Relaxed structures from a DFT study of these cases:
- Ir in place of one Ti atom 1.0 Å below the Si-terminated C54-TiSi2(111) surface; axes a < b < c
- Ir in place of one Ti atom 1.8 Å below the Si-terminated C54-TiSi2(111) surface; axes a < b < c
- Ir in place of one Ti atom 4.7 Å below the Si-terminated C54-TiSi2(111) surface; axes a < b < c

They can include metastable forms, forms that only their symmetry keeps from distorting, and reference structures, such as a clean host or a free molecule. Many lattices were held, and may come from another functional. Learned potentials proposed many of the starting structures, and made any amorphous part.

A slab (1 Ir, 36 Si and 17 Ti atoms), relaxed in rev-vdW-DF2 with the first 15 atoms held:
54
Lattice="7.6399 0 0 -3.5942 8.9087 0 0 0 24.4" pbc="T T F"
Si 1.923 2.756 5.5
Si -1.822 5.725 5.5
Si 2.073 8.695 5.5
Si 4.988 2.775 6.434
Si 1.243 5.744 6.434
Si -2.502 8.714 6.434
Ti 3.425 0.784 6.756
Ti -0.319 3.754 6.756
Ti 3.576 6.724 6.756
Ti 6.49 0.804 7.689
Ti 2.746 3.773 7.689
Ti -0.999 6.743 7.689
Si 1.183 1.783 8.011
Si 5.079 4.752 8.011
Si 1.334 7.722 8.011
Si 4.26 1.832 8.929
Si 0.52 4.803 8.922
Si 4.409 7.77 8.93
Si -1.099 2.865 9.207
Si 2.794 5.829 9.209
Si -0.95 8.801 9.217
Si 1.954 2.861 10.129
Si -1.798 5.829 10.145
Si 2.098 8.794 10.13
Ti 0.394 0.874 10.508
Ti 4.283 3.838 10.507
Ti 0.536 6.802 10.519
Ti 3.445 0.892 11.433
Ti -0.303 3.895 11.412
Ti 3.587 6.824 11.423
Si 5.803 1.823 11.707
Si 2.039 4.812 11.721
Si -1.729 7.795 11.725
Si 1.256 1.978 12.631
Si 5.114 4.905 12.701
Si 1.4 7.837 12.721
Si 7.226 0.012 12.865
Si 3.513 2.911 12.995
Si -0.232 5.901 13.026
Si -1.109 3.072 13.662
Si 2.846 5.938 13.756
Si -0.875 8.85 13.771
Ti 5.031 0.998 14.287
Ti 1.276 3.956 14.354
Ti -2.44 6.866 14.408
Ir 0.518 0.952 14.885
Ti 4.398 3.908 15.15
Ti 0.642 6.986 15.164
Si 2.751 2.048 15.516
Si 2.981 8.116 15.518
Si -0.88 5.013 15.567
Si -0.984 2.612 15.977
Si 2.901 5.793 16.117
Si -1.074 8.705 16.177

A slab (1 Ir, 36 Si and 17 Ti atoms), relaxed in rev-vdW-DF2 with the first 15 atoms held:
54
Lattice="7.6399 0 0 -3.5942 8.9087 0 0 0 24.4" pbc="T T F"
Si 1.923 2.756 5.5
Si -1.822 5.725 5.5
Si 2.073 8.695 5.5
Si 4.988 2.775 6.434
Si 1.243 5.744 6.434
Si -2.502 8.714 6.434
Ti 3.425 0.784 6.756
Ti -0.319 3.754 6.756
Ti 3.576 6.724 6.756
Ti 6.49 0.804 7.689
Ti 2.746 3.773 7.689
Ti -0.999 6.743 7.689
Si 1.183 1.783 8.011
Si 5.079 4.752 8.011
Si 1.334 7.722 8.011
Si 4.255 1.83 8.923
Si 0.514 4.8 8.924
Si 4.411 7.769 8.931
Si -1.094 2.869 9.205
Si 2.789 5.829 9.217
Si -0.955 8.796 9.201
Si 1.941 2.856 10.133
Si 2.102 8.79 10.148
Si -1.801 5.821 10.151
Ti 0.402 0.863 10.51
Ti 4.279 3.827 10.519
Ti 0.529 6.801 10.496
Ti 3.421 0.919 11.386
Ti 3.595 6.859 11.43
Ti -0.31 3.859 11.452
Si 5.789 1.86 11.646
Si 2.038 4.81 11.721
Si -1.68 7.784 11.744
Si 1.246 1.916 12.724
Si 5.162 4.853 12.738
Si 1.414 7.774 12.67
Si 3.511 2.975 12.976
Si -0.235 5.902 13.016
Si 3.716 8.872 12.994
Si 2.815 5.953 13.719
Si 2.699 0.022 13.81
Si -1.089 2.947 13.808
Ir 5.02 0.942 13.919
Ti -2.493 6.92 14.336
Ti 1.31 3.949 14.389
Ti 0.677 7.045 15.13
Ti 0.559 1.053 15.152
Ti 4.455 3.999 15.159
Si 3 1.974 15.508
Si -0.928 5.201 15.529
Si 2.865 8.28 15.568
Si 2.833 5.814 16.044
Si -0.853 2.954 16.21
Si -1.151 8.532 16.187

A slab (1 Ir, 36 Si and 17 Ti atoms), relaxed in rev-vdW-DF2 with the first 15 atoms held:
54
Lattice="7.6399 0 0 -3.5942 8.9087 0 0 0 24.4" pbc="T T F"
Si 1.923 2.756 5.5
Si -1.822 5.725 5.5
Si 2.073 8.695 5.5
Si 4.988 2.775 6.434
Si 1.243 5.744 6.434
Si -2.502 8.714 6.434
Ti 3.425 0.784 6.756
Ti -0.319 3.754 6.756
Ti 3.576 6.724 6.756
Ti 6.49 0.804 7.689
Ti 2.746 3.773 7.689
Ti -0.999 6.743 7.689
Si 1.183 1.783 8.011
Si 5.079 4.752 8.011
Si 1.334 7.722 8.011
Si 4.283 1.881 8.86
Si 0.512 4.808 8.911
Si 4.43 7.763 8.933
Si -1.1 2.854 9.212
Si 2.792 5.828 9.206
Si -0.966 8.845 9.155
Si 1.924 2.889 10.114
Si -1.789 5.846 10.126
Si 2.131 8.754 10.108
Ti 0.352 0.878 10.477
Ti 4.281 3.848 10.492
Ti 0.555 6.795 10.514
Ir 3.428 0.909 11.33
Ti -0.299 3.872 11.398
Ti 3.616 6.85 11.4
Si 5.786 1.801 11.713
Si 2.069 4.791 11.728
Si -1.65 7.757 11.767
Si 1.19 1.926 12.675
Si 5.176 4.862 12.693
Si 1.478 7.767 12.74
Si 3.506 2.963 12.91
Si 3.687 8.882 12.949
Si -0.222 5.922 12.959
Si -1.05 2.99 13.711
Si 2.896 5.911 13.745
Si 2.789 -0.001 13.8
Ti 1.343 3.907 14.321
Ti -2.395 6.945 14.28
Ti 5.112 0.96 14.35
Ti 0.546 0.992 15.091
Ti 4.434 3.965 15.087
Ti 0.677 6.981 15.118
Si 2.88 2.016 15.386
Si -0.901 5.1 15.5
Si 3.018 8.014 15.501
Si -1.011 2.754 16.059
Si 2.821 5.668 16.098
Si -1.013 8.582 16.184
